Relaxed surfaces of IrS2 (P-3m1)

Miller indices refer to the conventional cell with roughly a = 3.5 Å, c = 5.4 Å. A slab's termination, or an adsorbate's site, needn't be the most stable one. Unless it was free, the lattice is the bulk crystal's, which may come from another functional.

A (0001) slab (2 Ir and 4 S atoms), relaxed in r2SCAN:
6
Lattice="3.5232 0 0 -1.7616 3.0512 0 0 0 21.664" pbc="T T F"
S 1.762 1.017 7.16
Ir 0 0 8.372
S 0 2.034 9.584
S 1.762 1.017 12.08
Ir 0 0 13.292
S 0 2.034 14.504

A (0001) slab with H added as an adsorbate (1 H, 6 Ir and 12 S atoms), relaxed in r2SCAN with the first 9 atoms held:
19
Lattice="0 6.1023 0 -5.2848 3.0512 0 0 0 21.664" pbc="T T F"
S -1.762 1.017 5.91
S -3.523 4.068 5.91
S 0 4.068 5.91
Ir 0 0 7.122
Ir -1.762 3.051 7.122
Ir -3.523 6.102 7.122
S -3.523 2.034 8.334
S 0 2.034 8.334
S -1.762 5.085 8.334
S -3.519 4.066 10.852
S 0 4.073 10.852
S -1.766 7.117 10.852
Ir -1.811 3.079 12.043
Ir 0 6.046 12.043
Ir -3.474 6.131 12.043
S 0 2.034 13.151
S -3.523 2.034 13.31
S -1.762 5.085 13.31
H 0 2.034 14.508

A (0001) slab with CO added as an adsorbate (1 C, 6 Ir, 1 O and 12 S atoms), relaxed in r2SCAN with the first 9 atoms held:
20
Lattice="0 6.1023 0 -5.2848 3.0512 0 0 0 21.664" pbc="T T F"
S -1.762 1.017 5.91
S -3.523 4.068 5.91
S 0 4.068 5.91
Ir 0 0 7.122
Ir -1.762 3.051 7.122
Ir -3.523 6.102 7.122
S -3.523 2.034 8.334
S 0 2.034 8.334
S -1.762 5.085 8.334
S -3.475 4.031 10.825
S 0 4.119 10.818
S -1.81 7.083 10.825
Ir 0 0.08 12.049
Ir -1.678 2.998 12.052
Ir -3.607 6.049 12.052
S -1.763 5.079 13.194
S -3.522 8.13 13.194
S 0 2.021 13.404
C 0 6.08 16.441
O 0 0.777 17.235
